Relaxed surfaces of LaRh3 (P63/mmc)

Miller indices refer to the conventional cell with roughly a = 5.3 Å, c = 17.7 Å. A slab's termination, or an adsorbate's site, needn't be the most stable one. Unless it was free, the lattice is the bulk crystal's, which may come from another functional.

A (0001) slab (12 La and 36 Rh atoms), relaxed in r2SCAN:
48
Lattice="5.3174 0 0 0 9.2101 0 0 0 33.3415" pbc="T T F"
Rh 0 9.168 8
La 2.659 1.453 8.493
La 0 6.233 8.57
Rh 0 1.561 10.095
Rh 1.33 3.858 10.087
Rh 3.987 3.858 10.087
Rh 2.659 6.149 10.126
Rh 1.342 8.442 10.144
Rh 3.976 8.442 10.144
La 2.659 1.543 12.216
Rh 0 3.128 12.232
Rh 2.659 4.596 12.225
Rh 0 0.03 12.267
La 0 6.155 12.258
Rh 2.659 7.641 12.264
Rh 0 1.549 14.393
Rh 1.338 3.839 14.394
Rh 3.98 3.839 14.394
Rh 2.659 6.131 14.419
Rh 1.329 8.453 14.398
Rh 3.989 8.453 14.398
La 2.659 1.539 15.907
La 0 6.137 15.908
Rh 0 0.009 16.666
Rh 2.659 4.596 16.676
La 0 3.066 17.434
La 2.659 7.678 17.434
Rh 1.321 0.766 18.948
Rh 3.996 0.766 18.948
Rh 2.659 3.056 18.949
Rh 1.33 5.362 18.944
Rh 3.988 5.362 18.944
Rh 0 7.684 18.922
Rh 0 0.009 21.117
Rh 2.659 1.477 21.109
La 0 3.062 21.126
Rh 2.659 4.575 21.075
Rh 0 6.174 21.077
La 2.659 7.66 21.083
Rh 2.659 3.044 23.246
Rh 1.317 5.373 23.198
Rh 4 5.373 23.198
Rh 0 7.667 23.215
Rh 1.328 0.747 23.254
Rh 3.989 0.747 23.254
La 0 3.152 24.848
La 2.659 7.582 24.771
Rh 2.659 4.647 25.341

A (0001) slab with H added as an adsorbate (1 H, 12 La and 36 Rh atoms), relaxed in r2SCAN with the first 39 atoms held:
49
Lattice="5.3174 0 0 0 9.2101 0 0 0 33.3415" pbc="T T F"
Rh 0 9.168 6.75
La 2.659 1.453 7.243
La 0 6.233 7.32
Rh 0 1.561 8.845
Rh 1.33 3.858 8.837
Rh 3.987 3.858 8.837
Rh 2.659 6.149 8.876
Rh 1.342 8.442 8.894
Rh 3.976 8.442 8.894
Rh 0 0.03 11.017
La 2.659 1.543 10.966
Rh 0 3.128 10.982
Rh 2.659 4.596 10.975
La 0 6.155 11.008
Rh 2.659 7.641 11.014
Rh 0 1.549 13.143
Rh 1.338 3.839 13.144
Rh 3.98 3.839 13.144
Rh 1.329 8.453 13.148
Rh 3.989 8.453 13.148
Rh 2.659 6.131 13.169
La 2.659 1.539 14.657
La 0 6.137 14.658
Rh 0 0.009 15.416
Rh 2.659 4.596 15.426
La 0 3.066 16.184
La 2.659 7.678 16.184
Rh 1.321 0.766 17.698
Rh 3.996 0.766 17.698
Rh 2.659 3.056 17.699
Rh 1.33 5.362 17.694
Rh 3.988 5.362 17.694
Rh 0 7.684 17.672
Rh 2.659 4.575 19.825
Rh 0 6.174 19.827
La 2.659 7.66 19.833
Rh 0 0.009 19.867
Rh 2.659 1.477 19.859
La 0 3.062 19.876
Rh 1.321 5.401 21.946
Rh 3.996 5.401 21.946
Rh 1.322 0.796 22.005
Rh 3.995 0.796 22.005
Rh 2.659 3.078 21.981
Rh 0 7.699 21.968
La 2.659 7.537 23.59
La 0 3.294 23.666
Rh 2.659 4.691 24.116
H 2.659 5.683 25.453

A (0001) slab with H added as an adsorbate (1 H, 12 La and 36 Rh atoms), relaxed in r2SCAN with the first 39 atoms held:
49
Lattice="5.3174 0 0 0 9.2101 0 0 0 33.3415" pbc="T T F"
Rh 0 9.168 6.75
La 2.659 1.453 7.243
La 0 6.233 7.32
Rh 0 1.561 8.845
Rh 1.33 3.858 8.837
Rh 3.987 3.858 8.837
Rh 2.659 6.149 8.876
Rh 1.342 8.442 8.894
Rh 3.976 8.442 8.894
Rh 0 0.03 11.017
La 2.659 1.543 10.966
Rh 0 3.128 10.982
Rh 2.659 4.596 10.975
La 0 6.155 11.008
Rh 2.659 7.641 11.014
Rh 0 1.549 13.143
Rh 1.338 3.839 13.144
Rh 3.98 3.839 13.144
Rh 1.329 8.453 13.148
Rh 3.989 8.453 13.148
Rh 2.659 6.131 13.169
La 2.659 1.539 14.657
La 0 6.137 14.658
Rh 0 0.009 15.416
Rh 2.659 4.596 15.426
La 0 3.066 16.184
La 2.659 7.678 16.184
Rh 1.321 0.766 17.698
Rh 3.996 0.766 17.698
Rh 2.659 3.056 17.699
Rh 1.33 5.362 17.694
Rh 3.988 5.362 17.694
Rh 0 7.684 17.672
Rh 2.659 4.575 19.825
Rh 0 6.174 19.827
La 2.659 7.66 19.833
Rh 0 0.009 19.867
Rh 2.659 1.477 19.859
La 0 3.062 19.876
Rh 1.318 5.359 21.939
Rh 4 5.359 21.938
Rh 1.341 0.754 22.015
Rh 3.976 0.756 22.014
Rh 2.657 3.046 21.997
Rh 5.317 7.644 21.98
H 0.001 9.196 23.081
La 2.659 7.514 23.525
La 5.316 3.177 23.596
Rh 2.66 4.665 24.102

A (0001) slab with CO added as an adsorbate (1 C, 12 La, 1 O and 36 Rh atoms), relaxed in r2SCAN with the first 39 atoms held:
50
Lattice="5.3174 0 0 0 9.2101 0 0 0 33.3415" pbc="T T F"
Rh 0 9.168 6.75
La 2.659 1.453 7.243
La 0 6.233 7.32
Rh 0 1.561 8.845
Rh 1.33 3.858 8.837
Rh 3.987 3.858 8.837
Rh 2.659 6.149 8.876
Rh 1.342 8.442 8.894
Rh 3.976 8.442 8.894
Rh 0 0.03 11.017
La 2.659 1.543 10.966
Rh 0 3.128 10.982
Rh 2.659 4.596 10.975
La 0 6.155 11.008
Rh 2.659 7.641 11.014
Rh 0 1.549 13.143
Rh 1.338 3.839 13.144
Rh 3.98 3.839 13.144
Rh 1.329 8.453 13.148
Rh 3.989 8.453 13.148
Rh 2.659 6.131 13.169
La 2.659 1.539 14.657
La 0 6.137 14.658
Rh 0 0.009 15.416
Rh 2.659 4.596 15.426
La 0 3.066 16.184
La 2.659 7.678 16.184
Rh 1.321 0.766 17.698
Rh 3.996 0.766 17.698
Rh 2.659 3.056 17.699
Rh 1.33 5.362 17.694
Rh 3.988 5.362 17.694
Rh 0 7.684 17.672
Rh 2.659 4.575 19.825
Rh 0 6.174 19.827
La 2.659 7.66 19.833
Rh 0 0.009 19.867
Rh 2.659 1.477 19.859
La 0 3.062 19.876
Rh 3.992 5.402 21.95
Rh 1.323 0.781 22.004
Rh 3.993 0.781 22.004
Rh 2.657 3.073 21.956
Rh 1.327 5.403 21.951
Rh 5.317 7.69 21.973
La 2.661 7.629 23.563
La 5.315 3.155 23.674
Rh 2.662 4.471 24.145
C 2.689 5.583 25.572
O 2.714 6.618 26.161

A (0001) slab with CO added as an adsorbate (1 C, 12 La, 1 O and 36 Rh atoms), relaxed in r2SCAN with the first 39 atoms held:
50
Lattice="5.3174 0 0 0 9.2101 0 0 0 33.3415" pbc="T T F"
Rh 0 9.168 6.75
La 2.659 1.453 7.243
La 0 6.233 7.32
Rh 0 1.561 8.845
Rh 1.33 3.858 8.837
Rh 3.987 3.858 8.837
Rh 2.659 6.149 8.876
Rh 1.342 8.442 8.894
Rh 3.976 8.442 8.894
Rh 0 0.03 11.017
La 2.659 1.543 10.966
Rh 0 3.128 10.982
Rh 2.659 4.596 10.975
La 0 6.155 11.008
Rh 2.659 7.641 11.014
Rh 0 1.549 13.143
Rh 1.338 3.839 13.144
Rh 3.98 3.839 13.144
Rh 1.329 8.453 13.148
Rh 3.989 8.453 13.148
Rh 2.659 6.131 13.169
La 2.659 1.539 14.657
La 0 6.137 14.658
Rh 0 0.009 15.416
Rh 2.659 4.596 15.426
La 0 3.066 16.184
La 2.659 7.678 16.184
Rh 1.321 0.766 17.698
Rh 3.996 0.766 17.698
Rh 2.659 3.056 17.699
Rh 1.33 5.362 17.694
Rh 3.988 5.362 17.694
Rh 0 7.684 17.672
Rh 2.659 4.575 19.825
Rh 0 6.174 19.827
La 2.659 7.66 19.833
Rh 0 0.009 19.867
Rh 2.659 1.477 19.859
La 0 3.062 19.876
Rh 1.321 5.372 21.945
Rh 3.997 5.372 21.945
Rh 2.659 3.056 22.01
Rh 0 7.64 22.016
Rh 1.338 0.772 22.08
Rh 3.979 0.772 22.08
C 0 9.132 23.393
La 0 3.132 23.632
La 2.659 7.583 23.704
Rh 2.659 4.79 24.114
O 0 9.036 24.643

A (0001) slab (12 La and 36 Rh atoms), relaxed in HSE06+D4 with the first 39 atoms held:
48
Lattice="5.3174 0 0 0 9.2101 0 0 0 33.3415" pbc="T T F"
Rh 0 9.168 6.75
La 2.659 1.453 7.243
La 0 6.233 7.32
Rh 0 1.561 8.845
Rh 1.33 3.858 8.837
Rh 3.987 3.858 8.837
Rh 2.659 6.149 8.876
Rh 1.342 8.442 8.894
Rh 3.976 8.442 8.894
Rh 0 0.03 11.017
La 2.659 1.543 10.966
Rh 0 3.128 10.982
Rh 2.659 4.596 10.975
La 0 6.155 11.008
Rh 2.659 7.641 11.014
Rh 0 1.549 13.143
Rh 1.338 3.839 13.144
Rh 3.98 3.839 13.144
Rh 1.329 8.453 13.148
Rh 3.989 8.453 13.148
Rh 2.659 6.131 13.169
La 2.659 1.539 14.657
La 0 6.137 14.658
Rh 0 0.009 15.416
Rh 2.659 4.596 15.426
La 0 3.066 16.184
La 2.659 7.678 16.184
Rh 1.321 0.766 17.698
Rh 3.996 0.766 17.698
Rh 2.659 3.056 17.699
Rh 1.33 5.362 17.694
Rh 3.988 5.362 17.694
Rh 0 7.684 17.672
Rh 2.659 4.575 19.825
Rh 0 6.174 19.827
La 2.659 7.66 19.833
Rh 0 0.009 19.867
Rh 2.659 1.477 19.859
La 0 3.062 19.876
Rh 1.311 5.365 21.9
Rh 4.006 5.365 21.9
Rh 0 7.662 21.925
Rh 1.328 0.752 21.957
Rh 3.99 0.752 21.957
Rh 2.659 3.044 21.956
La 2.659 7.562 23.437
La 0 3.166 23.509
Rh 2.659 4.639 24.043

A (0001) slab with CO added as an adsorbate (1 C, 12 La, 1 O and 36 Rh atoms), relaxed in HSE06+D4 with the first 39 atoms held:
50
Lattice="5.3174 0 0 0 9.2101 0 0 0 33.3415" pbc="T T F"
Rh 0 9.168 6.75
La 2.659 1.453 7.243
La 0 6.233 7.32
Rh 0 1.561 8.845
Rh 1.33 3.858 8.837
Rh 3.987 3.858 8.837
Rh 2.659 6.149 8.876
Rh 1.342 8.442 8.894
Rh 3.976 8.442 8.894
Rh 0 0.03 11.017
La 2.659 1.543 10.966
Rh 0 3.128 10.982
Rh 2.659 4.596 10.975
La 0 6.155 11.008
Rh 2.659 7.641 11.014
Rh 0 1.549 13.143
Rh 1.338 3.839 13.144
Rh 3.98 3.839 13.144
Rh 1.329 8.453 13.148
Rh 3.989 8.453 13.148
Rh 2.659 6.131 13.169
La 2.659 1.539 14.657
La 0 6.137 14.658
Rh 0 0.009 15.416
Rh 2.659 4.596 15.426
La 0 3.066 16.184
La 2.659 7.678 16.184
Rh 1.321 0.766 17.698
Rh 3.996 0.766 17.698
Rh 2.659 3.056 17.699
Rh 1.33 5.362 17.694
Rh 3.988 5.362 17.694
Rh 0 7.684 17.672
Rh 2.659 4.575 19.825
Rh 0 6.174 19.827
La 2.659 7.66 19.833
Rh 0 0.009 19.867
Rh 2.659 1.477 19.859
La 0 3.062 19.876
Rh 1.314 5.366 21.894
Rh 4.004 5.366 21.894
Rh 1.331 0.78 22.031
Rh 3.987 0.78 22.031
Rh 2.659 3.058 21.971
Rh 0 7.641 21.981
C 0 9.133 23.317
La 0 3.176 23.523
La 2.659 7.547 23.609
Rh 2.659 4.845 24.075
O 0 9.04 24.555

A (0001) slab (6 La and 18 Rh atoms), relaxed in r2SCAN with the first 12 atoms held:
24
Lattice="5.3174 0 0 -2.6587 4.605 0 0 0 32.582" pbc="T T F"
Rh 0 0 12.245
La 2.659 1.535 12.245
Rh 0 3.07 12.245
Rh 0 1.534 14.395
Rh -1.331 3.838 14.395
Rh 1.331 3.838 14.395
La 2.659 1.535 15.911
Rh 0 0 16.671
La 0 3.07 17.43
Rh 1.328 0.767 18.947
Rh 3.989 0.767 18.947
Rh 2.659 3.071 18.947
Rh 0 0 8.004
La 2.659 1.535 8.427
Rh 0 1.545 10.112
Rh -1.32 3.832 10.112
Rh 1.32 3.832 10.112
La 0 3.07 21.047
Rh 0 0 21.116
Rh 2.659 1.535 21.094
Rh 1.332 0.769 23.237
Rh 3.986 0.769 23.237
Rh 2.659 3.068 23.237
La 0 3.07 24.666

A (10-10) slab (18 La and 54 Rh atoms), relaxed in r2SCAN:
72
Lattice="5.3174 0 0 0 17.7015 0 0 0 27.9201" pbc="T T F"
La 0 9.329 7.757
Rh 2.659 11.034 7.836
Rh 2.659 15.518 7.836
La 0 17.223 7.757
La 0 13.276 8.096
Rh 0 4.425 8.175
Rh 1.3 2.192 8.689
Rh 4.017 2.192 8.689
Rh 1.3 6.659 8.689
Rh 4.017 6.659 8.689
Rh 2.659 4.425 9.008
Rh 2.659 8.876 9.298
Rh 2.659 13.276 9.263
Rh 2.659 17.676 9.298
Rh 1.326 11.101 10.079
Rh 3.992 11.101 10.079
Rh 1.326 15.452 10.079
Rh 3.992 15.452 10.079
La 0 0.777 10.94
Rh 2.659 2.396 10.886
La 0 4.425 10.881
Rh 2.659 6.455 10.886
La 0 8.074 10.94
Rh 0 13.276 10.865
La 2.659 9.613 12.407
Rh 0 11.147 12.392
La 2.659 13.276 12.381
Rh 0 15.406 12.392
La 2.659 16.939 12.407
Rh 2.659 4.425 12.577
Rh 1.324 2.25 13.201
Rh 3.994 2.25 13.201
Rh 1.324 6.601 13.201
Rh 3.994 6.601 13.201
Rh 0 4.425 13.899
Rh 0 0 13.96
Rh 0 8.851 13.96
Rh 0 13.276 14.021
Rh 1.324 11.1 14.719
Rh 3.994 11.1 14.719
Rh 1.324 15.452 14.719
Rh 3.994 15.452 14.719
Rh 2.659 13.276 15.343
La 2.659 0.762 15.513
Rh 0 2.296 15.528
La 2.659 4.425 15.539
Rh 0 6.555 15.528
La 2.659 8.089 15.513
La 0 9.627 16.98
Rh 2.659 11.247 17.034
La 0 13.276 17.039
Rh 2.659 15.306 17.034
La 0 16.925 16.98
Rh 0 4.425 17.055
Rh 1.326 2.25 17.841
Rh 3.992 2.25 17.841
Rh 1.326 6.601 17.841
Rh 3.992 6.601 17.841
Rh 2.659 0.025 18.622
Rh 2.659 8.825 18.622
Rh 2.659 4.425 18.657
Rh 2.659 13.276 18.912
Rh 1.3 11.042 19.231
Rh 4.017 11.042 19.231
Rh 1.3 15.51 19.231
Rh 4.017 15.51 19.231
Rh 0 13.276 19.745
La 0 4.425 19.824
Rh 2.659 2.183 20.084
Rh 2.659 6.667 20.084
La 0 0.479 20.164
La 0 8.372 20.164

A (10-11) slab (18 La and 54 Rh atoms), relaxed in r2SCAN with the first 26 atoms held:
72
Lattice="5.3174 0 0 2.6587 18.2907 0 0 0 28.839" pbc="T T F"
Rh 2.659 0.657 12.106
Rh 2.659 7.406 12.277
Rh 2.659 14.156 12.448
La 5.317 2.737 12.648
La 5.317 15.623 12.828
Rh 2.659 4.818 13.188
Rh 2.659 11.689 13.391
La 5.317 6.285 13.571
Rh 3.987 9.416 13.592
Rh 6.648 9.416 13.592
Rh 2.659 2.35 14.134
Rh 1.328 0.077 14.336
Rh 3.989 0.077 14.336
Rh 2.659 15.972 14.505
Rh 3.987 13.576 14.674
Rh 6.648 13.576 14.674
Rh 5.317 11.303 14.876
Rh 1.328 4.237 15.418
Rh 3.989 4.237 15.418
La 2.659 7.368 15.439
Rh 5.317 1.964 15.619
Rh 5.317 8.835 15.822
La 5.317 16.32 16.182
La 2.659 10.916 16.362
Rh 2.659 17.788 16.562
Rh 5.317 6.247 16.733
Rh 5.317 15.297 8.125
Rh 5.317 8.517 8.159
La 2.659 16.596 8.289
La 2.659 3.58 8.544
Rh 5.317 6.084 8.845
La 2.659 7.651 8.922
Rh 4.004 10.591 9.205
Rh 6.631 10.591 9.205
Rh 5.317 12.835 9.32
Rh 5.317 3.515 9.589
Rh 1.296 1.199 9.926
Rh 4.022 1.199 9.926
Rh 5.317 17.209 9.915
Rh 2.659 12.604 10.176
Rh 3.971 14.898 10.293
Rh 6.664 14.898 10.293
Rh 1.334 5.393 10.936
Rh 3.984 5.393 10.936
La 5.317 8.522 11.042
Rh 2.659 3.114 11.234
Rh 2.659 10.067 11.354
La 2.659 17.497 11.728
La 5.317 12.06 11.948
Rh 5.317 13.019 16.907
La 2.659 1.591 17.083
La 2.659 14.455 17.295
Rh 5.317 3.604 17.619
Rh 5.317 10.549 17.756
La 2.659 5.107 18.023
Rh 1.327 8.259 18.059
Rh 3.99 8.259 18.059
Rh 3.979 17.092 18.717
Rh 6.656 17.092 18.717
Rh 5.317 1.086 18.833
Rh 3.952 12.44 19.081
Rh 6.682 12.44 19.081
Rh 5.317 14.744 19.093
Rh 2.659 10.088 19.442
Rh 2.659 0.861 19.735
Rh 1.327 3.147 19.76
Rh 3.991 3.147 19.76
La 5.317 6.117 19.999
Rh 2.659 7.474 20.161
La 5.317 10.13 20.447
La 2.659 15.401 20.71
Rh 5.317 16.669 20.884

A (10-12) slab (18 La and 54 Rh atoms), relaxed in r2SCAN:
72
Lattice="5.3174 0 0 0 19.9542 0 0 0 28.6322" pbc="T T F"
Rh 2.659 12.206 8.021
Rh 1.328 7.434 8.1
Rh 3.989 7.434 8.1
La 0 13.416 8.409
Rh 2.659 9.606 8.604
La 2.659 5.188 8.931
Rh 0 9.254 9.367
La 2.659 18.528 9.736
Rh 0 6.485 10.09
Rh 1.323 11.376 10.078
Rh 3.995 11.376 10.078
Rh 2.659 13.74 10.122
Rh 0 3.668 10.259
Rh 0 1.09 10.587
Rh 1.292 15.956 10.589
Rh 4.025 15.956 10.589
Rh 0 18.318 10.744
La 2.659 8.214 11.006
La 2.659 2.258 11.21
Rh 1.355 5.203 11.928
Rh 3.962 5.203 11.928
Rh 0 9.998 11.907
La 0 13.588 11.93
Rh 2.659 17.548 12.266
Rh 1.321 19.82 12.518
Rh 3.996 19.82 12.518
Rh 0 7.376 12.574
Rh 2.659 14.973 12.619
La 2.659 11.491 12.659
La 0 2.855 13.317
La 0 16.9 13.489
Rh 2.659 6.822 13.566
Rh 2.659 4.182 14.036
Rh 1.33 9.08 14.031
Rh 3.988 9.08 14.031
Rh 2.659 1.475 14.316
Rh 0 11.452 14.316
Rh 1.33 13.824 14.601
Rh 3.988 13.824 14.601
Rh 2.659 18.722 14.596
La 0 6.004 15.144
Rh 2.659 16.082 15.067
La 0 0.095 15.316
Rh 2.659 7.931 16.014
La 2.659 11.414 15.973
Rh 1.321 3.084 16.114
Rh 3.996 3.084 16.114
Rh 0 15.528 16.058
Rh 2.659 5.357 16.366
La 0 9.316 16.702
Rh 0 12.906 16.726
Rh 1.355 17.701 16.704
Rh 3.962 17.701 16.704
La 2.659 0.692 17.422
La 2.659 14.691 17.626
Rh 0 4.586 17.888
Rh 0 1.86 18.045
Rh 1.292 6.949 18.043
Rh 4.025 6.949 18.043
Rh 0 19.236 18.373
Rh 2.659 9.164 18.51
Rh 0 16.419 18.543
Rh 1.323 11.528 18.554
Rh 3.995 11.528 18.554
La 2.659 4.376 18.896
Rh 0 13.65 19.265
La 2.659 17.717 19.701
Rh 2.659 13.299 20.028
La 0 9.488 20.223
Rh 1.328 15.47 20.532
Rh 3.989 15.47 20.532
Rh 2.659 10.698 20.611
